Relaxed structures from a DFT study of the Si-terminated fluorite CoSi2(111) / 8.2 H atoms per nm² / Si-terminated fluorite CoSi2(111) junction

They can include metastable forms and reference structures, such as a clean host or a free molecule. Learned potentials proposed many of the starting structures, and made any amorphous part.

The stack (Co40H5Si80), relaxed in r2SCAN under constraints:
125
Lattice="6.5102 0 0 -3.2551 9.3966 0 0 0 37" pbc="T T F"
Si 2.17 0 6.5
Si 5.425 1.879 6.5
Si 2.17 3.759 6.5
Si -1.085 5.638 6.5
Si 2.17 7.517 6.5
Co 0 0 7.267
Co 3.255 1.879 7.267
Co 0 3.759 7.267
Co 3.255 5.638 7.267
Co 0 7.517 7.267
Si 4.34 0 8.034
Si 1.085 1.879 8.034
Si 4.34 3.759 8.034
Si 1.085 5.638 8.034
Si -2.17 7.517 8.034
Si 0 0 9.569
Si 3.255 1.879 9.569
Si 0 3.759 9.569
Si 3.255 5.638 9.569
Si 0 7.517 9.569
Co 4.34 0 10.336
Co 1.085 1.879 10.336
Co 4.34 3.759 10.336
Co 1.085 5.638 10.336
Co -2.17 7.517 10.336
Si 2.17 0 11.103
Si 5.425 1.879 11.103
Si 2.17 3.759 11.103
Si -1.085 5.638 11.103
Si 2.17 7.517 11.103
Si 4.341 0.01 12.635
Si 1.08 1.89 12.64
Si 4.343 3.773 12.643
Si 1.074 5.641 12.64
Si -2.17 7.526 12.641
Co 2.176 0.014 13.403
Co 5.416 1.887 13.421
Co 2.17 3.769 13.403
Co -1.092 5.651 13.443
Co 2.162 7.522 13.393
Si 0 0.006 14.151
Si 3.257 1.893 14.189
Si -0.003 3.756 14.177
Si 3.245 5.645 14.182
Si -0.004 7.528 14.183
Si 2.134 7.539 15.639
Si 2.176 0.048 15.654
Si 5.426 1.861 15.711
Si 2.142 3.775 15.659
Si -1.073 5.644 15.72
Co 0.008 3.734 16.506
Co 3.198 5.661 16.538
Co -3.243 9.37 16.458
Co 3.233 1.911 16.559
Co 0.011 7.565 16.556
Si 4.402 3.81 17.213
Si -2.181 7.532 17.161
Si 4.445 0 17.309
Si 1.043 1.786 17.294
Si 1.035 5.553 17.316
H 2.814 2.871 17.571
H 2.743 6.593 17.564
H -0.571 8.423 17.582
H -1.489 6.336 18.491
H 4.932 2.46 18.596
Si -3.131 9.153 18.826
Si 3.329 1.532 18.948
Si 0.185 3.542 18.852
Si 3.35 5.289 18.951
Si 0.239 7.26 18.965
Co 1.199 1.593 19.629
Co 4.519 3.427 19.603
Co -1.99 7.175 19.572
Co 1.233 5.355 19.665
Co 1.257 9.127 19.655
Si 2.304 3.456 20.439
Si 2.348 7.249 20.435
Si -0.957 9.099 20.424
Si 5.595 1.571 20.502
Si -0.92 5.311 20.484
Si -2.018 7.222 21.943
Si 1.228 1.588 21.965
Si 4.487 3.46 21.962
Si 1.236 5.35 21.978
Si 1.231 9.105 21.971
Co 2.321 3.464 22.719
Co -0.943 5.341 22.735
Co 2.328 7.226 22.719
Co -0.942 9.098 22.709
Co 5.57 1.588 22.753
Si 3.394 1.579 23.497
Si 0.153 3.468 23.5
Si 3.4 5.344 23.497
Si 0.15 7.224 23.493
Si -3.106 9.103 23.499
Si 5.571 1.594 25.035
Si 2.316 3.473 25.035
Si -0.939 5.353 25.035
Si 2.316 7.232 25.035
Si -0.939 9.111 25.035
Co 3.401 1.594 25.802
Co 0.146 3.473 25.802
Co 3.401 5.353 25.802
Co 0.146 7.232 25.802
Co -3.109 9.111 25.802
Si 1.231 1.594 26.569
Si 4.486 3.473 26.569
Si 1.231 5.353 26.569
Si -2.024 7.232 26.569
Si 1.231 9.111 26.569
Si 3.401 1.594 28.104
Si 0.146 3.473 28.104
Si 3.401 5.353 28.104
Si 0.146 7.232 28.104
Si -3.109 9.111 28.104
Co 1.231 1.594 28.871
Co 4.486 3.473 28.871
Co 1.231 5.353 28.871
Co -2.024 7.232 28.871
Co 1.231 9.111 28.871
Si 5.571 1.594 29.638
Si 2.316 3.473 29.638
Si -0.939 5.353 29.638
Si 2.316 7.232 29.638
Si -0.939 9.111 29.638

The stack (Co40H5Si80), relaxed in r2SCAN under constraints:
125
Lattice="6.5102 0 0 -3.2551 9.3966 0 0 0 37" pbc="T T F"
Si 2.17 0 6.5
Si 5.425 1.879 6.5
Si 2.17 3.759 6.5
Si -1.085 5.638 6.5
Si 2.17 7.517 6.5
Co 0 0 7.267
Co 3.255 1.879 7.267
Co 0 3.759 7.267
Co 3.255 5.638 7.267
Co 0 7.517 7.267
Si 4.34 0 8.034
Si 1.085 1.879 8.034
Si 4.34 3.759 8.034
Si 1.085 5.638 8.034
Si -2.17 7.517 8.034
Si 0 0 9.569
Si 3.255 1.879 9.569
Si 0 3.759 9.569
Si 3.255 5.638 9.569
Si 0 7.517 9.569
Co 4.34 0 10.336
Co 1.085 1.879 10.336
Co 4.34 3.759 10.336
Co 1.085 5.638 10.336
Co -2.17 7.517 10.336
Si 2.17 0 11.103
Si 5.425 1.879 11.103
Si 2.17 3.759 11.103
Si -1.085 5.638 11.103
Si 2.17 7.517 11.103
Si 1.088 1.866 12.635
Si 4.34 3.754 12.629
Si 1.081 5.637 12.64
Si -2.182 7.524 12.638
Si 1.094 9.386 12.64
Co 5.422 1.872 13.418
Co 2.178 3.744 13.402
Co -1.103 5.641 13.4
Co 2.163 7.508 13.45
Co -1.077 9.388 13.407
Si -0.009 3.744 14.099
Si 0.008 0.012 14.174
Si 3.274 1.864 14.176
Si 3.238 5.637 14.183
Si -0.004 7.522 14.194
Si 2.258 3.709 15.636
Si -1.171 5.695 15.632
Si 2.175 0.027 15.667
Si 5.472 1.967 15.715
Si 2.202 7.564 15.729
H 0.749 5.041 15.782
Co 0.084 3.921 16.431
Co 0.044 0.096 16.497
Co 3.294 1.897 16.554
Co 3.27 5.655 16.582
Co -0.028 7.548 16.561
Si 1.187 9.386 17.221
Si 1.079 2.04 17.285
Si 4.492 3.833 17.326
H 2.591 4.613 17.346
Si -2.198 7.669 17.336
Si 1.182 5.845 17.447
H -0.598 6.467 17.357
H 2.873 0.926 17.557
H 4.947 1.332 18.6
Si 0.202 0.244 18.845
Si 3.333 2.249 18.941
Si 0.13 4.04 18.85
Si 0.154 7.835 18.944
Si 3.417 5.939 18.953
Co 4.536 0.355 19.593
Co 1.202 2.184 19.614
Co 4.494 4.06 19.64
Co -2.004 7.819 19.648
Co 1.235 5.952 19.675
Si 2.322 0.314 20.419
Si 2.302 4.067 20.442
Si -0.934 5.928 20.444
Si 2.327 7.831 20.436
Si 5.596 2.217 20.493
Si 4.494 0.311 21.947
Si 1.231 2.183 21.953
Si 4.481 4.068 21.965
Si 1.228 5.944 21.982
Si -2.022 7.822 21.963
Co 2.325 0.31 22.705
Co 5.571 2.186 22.744
Co 2.314 4.058 22.725
Co -0.945 5.945 22.731
Co 2.315 7.833 22.721
Si 0.156 0.306 23.489
Si 3.4 2.184 23.492
Si 0.145 4.067 23.493
Si 3.393 5.947 23.49
Si 0.144 7.827 23.488
Si 2.318 0.306 25.029
Si 5.573 2.186 25.029
Si 2.318 4.065 25.029
Si -0.937 5.944 25.029
Si 2.318 7.824 25.029
Co 0.148 0.306 25.796
Co 3.403 2.186 25.796
Co 0.148 4.065 25.796
Co 3.403 5.944 25.796
Co 0.148 7.824 25.796
Si 4.488 0.306 26.563
Si 1.233 2.186 26.563
Si 4.488 4.065 26.563
Si 1.233 5.944 26.563
Si -2.022 7.824 26.563
Si 0.148 0.306 28.098
Si 3.403 2.186 28.098
Si 0.148 4.065 28.098
Si 3.403 5.944 28.098
Si 0.148 7.824 28.098
Co 4.488 0.306 28.865
Co 1.233 2.186 28.865
Co 4.488 4.065 28.865
Co 1.233 5.944 28.865
Co -2.022 7.824 28.865
Si 2.318 0.306 29.632
Si 5.573 2.186 29.632
Si 2.318 4.065 29.632
Si -0.937 5.944 29.632
Si 2.318 7.824 29.632

The stack (Co40H5Si80), relaxed in r2SCAN under constraints:
125
Lattice="6.5102 0 0 -3.2551 9.3966 0 0 0 37" pbc="T T F"
Si 2.17 0 6.5
Si 5.425 1.879 6.5
Si 2.17 3.759 6.5
Si -1.085 5.638 6.5
Si 2.17 7.517 6.5
Co 0 0 7.267
Co 3.255 1.879 7.267
Co 0 3.759 7.267
Co 3.255 5.638 7.267
Co 0 7.517 7.267
Si 4.34 0 8.034
Si 1.085 1.879 8.034
Si 4.34 3.759 8.034
Si 1.085 5.638 8.034
Si -2.17 7.517 8.034
Si 0 0 9.569
Si 3.255 1.879 9.569
Si 0 3.759 9.569
Si 3.255 5.638 9.569
Si 0 7.517 9.569
Co 4.34 0 10.336
Co 1.085 1.879 10.336
Co 4.34 3.759 10.336
Co 1.085 5.638 10.336
Co -2.17 7.517 10.336
Si 2.17 0 11.103
Si 5.425 1.879 11.103
Si 2.17 3.759 11.103
Si -1.085 5.638 11.103
Si 2.17 7.517 11.103
Si 4.353 0.008 12.641
Si 1.088 1.882 12.639
Si 4.353 3.757 12.641
Si 1.093 5.646 12.642
Si -2.161 7.515 12.642
Co 2.172 0.005 13.388
Co 5.442 1.882 13.436
Co 2.172 3.759 13.388
Co -1.075 5.635 13.417
Co 2.18 7.526 13.417
Si 0.003 0.002 14.191
Si 3.263 1.882 14.158
Si 0.003 3.762 14.191
Si 3.259 5.641 14.161
Si 0.004 7.52 14.161
Si 2.201 0.007 15.635
Si 2.201 3.759 15.636
Si 5.421 1.883 15.731
Si -1.088 5.627 15.7
Si 2.168 7.535 15.7
Co 3.257 1.883 16.486
Co 0.037 3.783 16.55
Co 3.251 5.606 16.479
Co -0.004 7.557 16.479
Co -3.218 9.381 16.549
Si 1.12 1.884 17.144
Si 1.098 5.737 17.171
Si -2.157 7.427 17.171
Si 4.279 0.016 17.304
Si 4.279 3.75 17.304
H 1.01 3.805 17.636
H -2.245 9.356 17.635
H -0.246 1.881 18.492
H -0.323 5.594 18.55
H 2.932 7.563 18.55
Si 2.985 1.881 18.827
Si 2.966 5.545 18.82
Si -0.288 7.614 18.82
Si -0.367 3.764 18.98
Si 2.888 9.394 18.98
Co 0.72 1.881 19.59
Co 0.707 5.681 19.578
Co -2.549 7.478 19.578
Co 4.008 0.022 19.659
Co 4.008 3.741 19.659
Si 1.835 3.766 20.406
Si -1.42 9.394 20.406
Si 5.051 1.882 20.506
Si -1.465 5.651 20.48
Si 1.79 7.509 20.48
Si 0.736 1.883 21.943
Si 0.727 5.642 21.944
Si -2.528 7.521 21.943
Si 3.985 0.005 21.978
Si 3.984 3.761 21.978
Co 1.803 0 22.697
Co 5.074 1.883 22.748
Co 1.803 3.766 22.697
Co -1.445 5.648 22.731
Co 1.811 7.515 22.731
Si 2.887 1.883 23.489
Si -0.357 3.768 23.492
Si 2.893 5.636 23.492
Si -0.362 7.526 23.492
Si 2.899 9.395 23.492
Si 1.819 0.007 25.028
Si 5.074 1.886 25.028
Si 1.819 3.766 25.028
Si -1.436 5.645 25.028
Si 1.819 7.524 25.028
Co 6.159 0.007 25.795
Co 2.904 1.886 25.795
Co -0.351 3.766 25.795
Co 2.904 5.645 25.795
Co -0.351 7.524 25.795
Si 3.989 0.007 26.562
Si 0.734 1.886 26.562
Si 3.989 3.766 26.562
Si 0.734 5.645 26.562
Si -2.521 7.524 26.562
Si 6.159 0.007 28.097
Si 2.904 1.886 28.097
Si -0.351 3.766 28.097
Si 2.904 5.645 28.097
Si -0.351 7.524 28.097
Co 3.989 0.007 28.864
Co 0.734 1.886 28.864
Co 3.989 3.766 28.864
Co 0.734 5.645 28.864
Co -2.521 7.524 28.864
Si 1.819 0.007 29.631
Si 5.074 1.886 29.631
Si 1.819 3.766 29.631
Si -1.436 5.645 29.631
Si 1.819 7.524 29.631

The stack (Co40H5Si80), relaxed in r2SCAN under constraints:
125
Lattice="6.5102 0 0 -3.2551 9.3966 0 0 0 37" pbc="T T F"
Si 2.17 0 6.5
Si 5.425 1.879 6.5
Si 2.17 3.759 6.5
Si -1.085 5.638 6.5
Si 2.17 7.517 6.5
Co 0 0 7.267
Co 3.255 1.879 7.267
Co 0 3.759 7.267
Co 3.255 5.638 7.267
Co 0 7.517 7.267
Si 4.34 0 8.034
Si 1.085 1.879 8.034
Si 4.34 3.759 8.034
Si 1.085 5.638 8.034
Si -2.17 7.517 8.034
Si 0 0 9.569
Si 3.255 1.879 9.569
Si 0 3.759 9.569
Si 3.255 5.638 9.569
Si 0 7.517 9.569
Co 4.34 0 10.336
Co 1.085 1.879 10.336
Co 4.34 3.759 10.336
Co 1.085 5.638 10.336
Co -2.17 7.517 10.336
Si 2.17 0 11.103
Si 5.425 1.879 11.103
Si 2.17 3.759 11.103
Si -1.085 5.638 11.103
Si 2.17 7.517 11.103
Si 4.349 0.024 12.64
Si 1.072 1.886 12.642
Si 4.326 3.753 12.643
Si 1.095 5.63 12.629
Si -2.164 7.529 12.624
Co 2.164 0.011 13.405
Co 2.148 3.754 13.444
Co -1.082 5.635 13.385
Co 2.187 7.524 13.395
Co 5.418 1.9 13.458
Si 3.243 5.646 14.097
Si 0.006 7.515 14.05
Si 0.001 0.011 14.172
Si 3.251 1.879 14.207
Si -0.008 3.767 14.221
Si -0.959 5.745 15.622
H 0.677 8.649 15.584
Si 2.137 0.05 15.692
Si 2.118 3.695 15.738
H 4.086 4.515 15.725
Si 2.324 7.464 15.685
Si 5.445 1.892 15.762
Co 0.135 7.587 16.406
Co 3.249 1.851 16.541
Co 3.365 5.545 16.454
Co -3.219 9.395 16.504
Co -0.003 3.836 16.63
Si -2.097 7.524 17.178
Si 1.105 1.861 17.342
H -0.77 4.849 17.343
Si 1.229 5.669 17.29
Si 4.446 0.055 17.357
Si 4.322 3.594 17.432
Si 0.188 7.54 18.701
Si 3.286 5.466 18.835
H -1.221 6.3 18.78
Si -3.131 9.277 18.822
Si 3.311 1.738 18.877
Si 0.091 3.614 18.959
Co -1.999 7.311 19.486
Co 1.23 9.283 19.635
Co 1.175 1.735 19.655
Co 4.392 3.602 19.683
Co 1.155 5.587 19.661
Si 5.525 1.744 20.443
Si 2.239 3.626 20.44
H 0.409 6.588 20.411
Si 2.383 7.43 20.394
Si -0.968 9.241 20.389
Si -1.049 5.389 20.505
Si -2.024 7.326 21.909
Si 1.216 9.218 21.946
Si 1.201 1.687 21.965
Si 4.442 3.553 21.999
Si 1.234 5.437 22.021
Co 5.547 1.686 22.731
Co 2.283 3.561 22.733
Co -0.958 5.444 22.736
Co 2.326 7.333 22.685
Co -0.957 9.186 22.688
Si 3.368 1.673 23.488
Si 0.114 3.561 23.497
Si 3.382 5.449 23.492
Si 0.145 7.33 23.48
Si -3.122 9.21 23.486
Si 5.552 1.692 25.024
Si 2.297 3.571 25.024
Si -0.958 5.45 25.024
Si 2.297 7.33 25.024
Si -0.958 9.209 25.024
Co 3.382 1.692 25.791
Co 0.127 3.571 25.791
Co 3.382 5.45 25.791
Co 0.127 7.33 25.791
Co -3.128 9.209 25.791
Si 1.212 1.692 26.558
Si 4.467 3.571 26.558
Si 1.212 5.45 26.558
Si -2.043 7.33 26.558
Si 1.212 9.209 26.558
Si 3.382 1.692 28.092
Si 0.127 3.571 28.092
Si 3.382 5.45 28.092
Si 0.127 7.33 28.092
Si -3.128 9.209 28.092
Co 1.212 1.692 28.86
Co 4.467 3.571 28.86
Co 1.212 5.45 28.86
Co -2.043 7.33 28.86
Co 1.212 9.209 28.86
Si 5.552 1.692 29.627
Si 2.297 3.571 29.627
Si -0.958 5.45 29.627
Si 2.297 7.33 29.627
Si -0.958 9.209 29.627

The stack (Co40H5Si80), relaxed in r2SCAN under constraints:
125
Lattice="6.5102 0 0 -3.2551 9.3966 0 0 0 37" pbc="T T F"
Si 2.17 0 6.5
Si 5.425 1.879 6.5
Si 2.17 3.759 6.5
Si -1.085 5.638 6.5
Si 2.17 7.517 6.5
Co 0 0 7.267
Co 3.255 1.879 7.267
Co 0 3.759 7.267
Co 3.255 5.638 7.267
Co 0 7.517 7.267
Si 4.34 0 8.034
Si 1.085 1.879 8.034
Si 4.34 3.759 8.034
Si 1.085 5.638 8.034
Si -2.17 7.517 8.034
Si 0 0 9.569
Si 3.255 1.879 9.569
Si 0 3.759 9.569
Si 3.255 5.638 9.569
Si 0 7.517 9.569
Co 4.34 0 10.336
Co 1.085 1.879 10.336
Co 4.34 3.759 10.336
Co 1.085 5.638 10.336
Co -2.17 7.517 10.336
Si 2.17 0 11.103
Si 5.425 1.879 11.103
Si 2.17 3.759 11.103
Si -1.085 5.638 11.103
Si 2.17 7.517 11.103
Si 1.105 1.88 12.621
Si 4.35 3.777 12.633
Si 1.066 5.638 12.646
Si -2.189 7.517 12.645
Si 1.093 9.381 12.631
Co 2.178 0.004 13.389
Co 5.44 1.88 13.385
Co 2.181 3.756 13.39
Co -1.109 5.659 13.471
Co 2.145 7.499 13.466
Si 6.5 0.017 14.096
Si 3.3 1.879 14.118
Si -0.007 3.742 14.098
Si 3.234 5.63 14.223
Si -0.019 7.532 14.223
Si 2.287 0.106 15.627
Si 2.284 3.657 15.632
Si 5.536 1.867 15.682
H 0.802 4.863 15.709
H -2.445 8.294 15.713
Si -1.156 5.691 15.764
Si 2.093 7.475 15.761
Co 0.11 3.817 16.442
Co -3.157 9.331 16.439
Co 3.386 1.87 16.462
Co 3.197 5.576 16.623
Co -0.053 7.587 16.63
Si 4.478 3.684 17.204
Si 4.487 0.045 17.316
Si 1.191 1.877 17.252
H -0.741 8.644 17.349
Si 1.035 5.756 17.437
Si -2.223 7.429 17.445
H 2.647 4.533 17.469
H -1.559 4.893 18.634
Si 0.108 0.043 18.832
Si 3.385 1.931 18.801
Si 0.186 3.773 18.826
Si 3.263 5.754 18.999
Si 0.084 7.57 18.983
Co 4.46 0.071 19.613
Co 1.225 1.918 19.564
Co 4.499 3.867 19.554
Co 1.145 5.687 19.707
Co -2.1 7.577 19.706
Si 2.283 0.065 20.419
Si 5.552 1.946 20.387
Si 2.292 3.796 20.405
Si -0.984 5.736 20.515
Si 2.241 7.599 20.465
Si 4.439 0.08 21.945
Si 1.192 1.943 21.913
Si 4.45 3.825 21.928
Si 1.179 5.702 22.001
Si -2.085 7.594 22.001
Co 2.271 0.08 22.714
Co 5.534 1.958 22.69
Co 2.283 3.815 22.695
Co 2.253 7.594 22.739
Co -1 5.701 22.757
Si 0.097 0.083 23.484
Si 3.366 1.948 23.482
Si 0.112 3.819 23.483
Si 3.339 5.702 23.489
Si 0.087 7.594 23.492
Si 2.27 0.072 25.024
Si 5.525 1.952 25.024
Si 2.27 3.831 25.024
Si -0.986 5.71 25.024
Si 2.27 7.59 25.024
Co 0.099 0.072 25.791
Co 3.355 1.952 25.791
Co 0.099 3.831 25.791
Co 3.355 5.71 25.791
Co 0.099 7.59 25.791
Si 4.44 0.072 26.558
Si 1.184 1.952 26.558
Si 4.44 3.831 26.558
Si 1.184 5.71 26.558
Si -2.071 7.59 26.558
Si 0.099 0.072 28.093
Si 3.355 1.952 28.093
Si 0.099 3.831 28.093
Si 3.355 5.71 28.093
Si 0.099 7.59 28.093
Co 4.44 0.072 28.86
Co 1.184 1.952 28.86
Co 4.44 3.831 28.86
Co 1.184 5.71 28.86
Co -2.071 7.59 28.86
Si 2.27 0.072 29.627
Si 5.525 1.952 29.627
Si 2.27 3.831 29.627
Si -0.986 5.71 29.627
Si 2.27 7.59 29.627

The stack (Co40H5Si80), relaxed in r2SCAN under constraints:
125
Lattice="6.5102 0 0 -3.2551 9.3966 0 0 0 37" pbc="T T F"
Si 2.17 0 6.5
Si 5.425 1.879 6.5
Si 2.17 3.759 6.5
Si -1.085 5.638 6.5
Si 2.17 7.517 6.5
Co 0 0 7.267
Co 3.255 1.879 7.267
Co 0 3.759 7.267
Co 3.255 5.638 7.267
Co 0 7.517 7.267
Si 4.34 0 8.034
Si 1.085 1.879 8.034
Si 4.34 3.759 8.034
Si 1.085 5.638 8.034
Si -2.17 7.517 8.034
Si 0 0 9.569
Si 3.255 1.879 9.569
Si 0 3.759 9.569
Si 3.255 5.638 9.569
Si 0 7.517 9.569
Co 4.34 0 10.336
Co 1.085 1.879 10.336
Co 4.34 3.759 10.336
Co 1.085 5.638 10.336
Co -2.17 7.517 10.336
Si 2.17 0 11.103
Si 5.425 1.879 11.103
Si 2.17 3.759 11.103
Si -1.085 5.638 11.103
Si 2.17 7.517 11.103
Si 4.335 0.016 12.639
Si 1.088 1.894 12.643
Si 4.331 3.763 12.641
Si 1.09 5.652 12.642
Si -2.165 7.527 12.634
Co 2.16 0.009 13.42
Co 5.424 1.892 13.41
Co 2.165 3.773 13.44
Co -1.088 5.642 13.394
Co 2.181 7.541 13.402
Si 0.003 7.526 14.146
Si 0.007 0.022 14.198
Si 3.249 1.877 14.178
Si -0.006 3.764 14.185
Si 3.252 5.653 14.175
Si -1.107 5.663 15.638
Si 5.405 1.901 15.665
Si 2.156 3.75 15.717
Si 2.182 7.581 15.651
Si -1.084 9.379 15.71
Co 3.253 1.851 16.504
Co -0.038 3.78 16.548
Co 3.268 5.709 16.535
Co 0.021 7.492 16.451
Co -0.007 0.045 16.584
Si 1.076 5.657 17.147
Si 4.256 3.73 17.196
Si 1.177 1.872 17.337
Si -2.052 7.531 17.309
Si 1.048 9.301 17.302
H 5.932 1.014 17.504
H -0.539 4.608 17.642
H 2.675 6.561 17.561
H 1.827 4.504 18.486
H 5.107 2.561 18.571
Si 0.164 7.286 18.82
Si 3.318 1.585 18.858
Si 3.536 5.387 18.941
Si 0.195 3.459 18.999
Si -3.085 9.124 18.951
Co 4.515 3.412 19.599
Co 1.322 5.331 19.576
Co -1.954 7.245 19.639
Co 1.236 9.123 19.627
Co 1.232 1.613 19.691
Si -0.872 5.368 20.42
Si 2.347 7.257 20.414
Si -0.915 9.136 20.449
Si 5.588 1.548 20.508
Si 2.375 3.45 20.499
Si 1.277 5.366 21.943
Si 1.257 1.6 22
Si 4.524 3.476 21.963
Si -1.989 7.244 21.96
Si 1.248 9.112 21.964
Co 2.354 3.488 22.743
Co -0.896 5.351 22.7
Co 2.348 7.235 22.709
Co -0.911 9.117 22.739
Co 5.593 1.598 22.754
Si 3.425 1.6 23.507
Si 0.18 3.481 23.5
Si 3.444 5.368 23.495
Si 0.177 7.232 23.495
Si -3.084 9.109 23.502
Si 5.601 1.611 25.037
Si 2.346 3.49 25.037
Si -0.909 5.369 25.037
Si 2.346 7.249 25.037
Si -0.909 9.128 25.037
Co 3.431 1.611 25.805
Co 0.176 3.49 25.805
Co 3.431 5.369 25.805
Co 0.176 7.249 25.805
Co -3.079 9.128 25.805
Si 1.261 1.611 26.572
Si 4.516 3.49 26.572
Si 1.261 5.369 26.572
Si -1.994 7.249 26.572
Si 1.261 9.128 26.572
Si 3.431 1.611 28.106
Si 0.176 3.49 28.106
Si 3.431 5.369 28.106
Si 0.176 7.249 28.106
Si -3.079 9.128 28.106
Co 1.261 1.611 28.874
Co 4.516 3.49 28.874
Co 1.261 5.369 28.874
Co -1.994 7.249 28.874
Co 1.261 9.128 28.874
Si 5.601 1.611 29.641
Si 2.346 3.49 29.641
Si -0.909 5.369 29.641
Si 2.346 7.249 29.641
Si -0.909 9.128 29.641

The stack (Co40H5Si80), relaxed in r2SCAN under constraints:
125
Lattice="6.5102 0 0 -3.2551 9.3966 0 0 0 37" pbc="T T F"
Si 2.17 0 6.5
Si 5.425 1.879 6.5
Si 2.17 3.759 6.5
Si -1.085 5.638 6.5
Si 2.17 7.517 6.5
Co 0 0 7.267
Co 3.255 1.879 7.267
Co 0 3.759 7.267
Co 3.255 5.638 7.267
Co 0 7.517 7.267
Si 4.34 0 8.034
Si 1.085 1.879 8.034
Si 4.34 3.759 8.034
Si 1.085 5.638 8.034
Si -2.17 7.517 8.034
Si 0 0 9.569
Si 3.255 1.879 9.569
Si 0 3.759 9.569
Si 3.255 5.638 9.569
Si 0 7.517 9.569
Co 4.34 0 10.336
Co 1.085 1.879 10.336
Co 4.34 3.759 10.336
Co 1.085 5.638 10.336
Co -2.17 7.517 10.336
Si 2.17 0 11.103
Si 5.425 1.879 11.103
Si 2.17 3.759 11.103
Si -1.085 5.638 11.103
Si 2.17 7.517 11.103
Si 1.106 1.894 12.636
Si 4.34 3.767 12.636
Si 1.082 5.64 12.637
Si -2.164 7.511 12.634
Si 1.112 9.387 12.635
Co 5.452 1.893 13.408
Co 2.173 3.776 13.433
Co -1.093 5.638 13.403
Co 2.183 7.503 13.434
Co -1.049 9.388 13.402
Si 0.038 0.002 14.082
Si 3.281 1.887 14.096
Si -0.01 3.772 14.183
Si 3.252 5.634 14.203
Si -0.002 7.505 14.17
H 5.192 0.013 15.538
H 1.869 1.9 15.605
Si 5.289 1.988 15.702
Si 2.055 3.859 15.735
Si -1.128 5.633 15.662
Si 2.077 7.417 15.732
Si -1.186 9.322 15.681
Co 6.331 0.035 16.445
Co 3.044 1.873 16.459
Co -0.125 3.78 16.531
Co -0.085 7.498 16.507
Co 3.23 5.631 16.586
Si -2.257 7.624 17.204
Si 4.163 0.007 17.272
Si 4.196 3.675 17.311
Si 0.95 5.626 17.335
Si 0.854 1.895 17.37
H 4.304 5.744 17.556
H 2.872 7.381 18.589
H 2.751 0.001 18.746
Si 6.184 0.084 18.83
Si 2.944 1.961 18.827
Si -0.302 7.416 18.828
Si -0.28 3.758 18.855
Si 2.911 5.526 18.95
Co 4.05 3.731 19.636
Co -2.571 7.541 19.564
Co 0.686 9.391 19.576
Co 0.772 1.88 19.65
Co 0.763 5.617 19.661
Si 5.105 1.86 20.422
Si 1.855 3.734 20.448
Si -1.419 5.64 20.408
Si 1.781 7.528 20.466
Si -1.48 9.386 20.482
Si 3.985 0.003 21.941
Si -2.524 7.507 21.935
Si 0.743 1.882 21.968
Si 4.006 3.749 21.952
Si 0.744 5.623 21.968
Co 5.079 1.865 22.712
Co 1.836 3.753 22.727
Co -1.436 5.642 22.698
Co 1.816 7.521 22.719
Co -1.44 9.381 22.727
Si 2.909 1.868 23.484
Si -0.35 3.755 23.481
Si 2.908 5.639 23.483
Si -0.35 7.508 23.486
Si 2.905 9.391 23.488
Si 5.086 1.876 25.021
Si 1.831 3.756 25.021
Si -1.424 5.635 25.021
Si 1.831 7.514 25.021
Si -1.424 9.394 25.021
Co 2.916 1.876 25.789
Co -0.339 3.756 25.789
Co 2.916 5.635 25.789
Co -0.339 7.514 25.789
Co 2.916 9.394 25.789
Si 0.746 1.876 26.556
Si 4.001 3.756 26.556
Si 0.746 5.635 26.556
Si -2.509 7.514 26.556
Si 0.746 9.394 26.556
Si 2.916 1.876 28.09
Si -0.339 3.756 28.09
Si 2.916 5.635 28.09
Si -0.339 7.514 28.09
Si 2.916 9.394 28.09
Co 0.746 1.876 28.858
Co 4.001 3.756 28.858
Co 0.746 5.635 28.858
Co -2.509 7.514 28.858
Co 0.746 9.394 28.858
Si 5.086 1.876 29.625
Si 1.831 3.756 29.625
Si -1.424 5.635 29.625
Si 1.831 7.514 29.625
Si -1.424 9.394 29.625
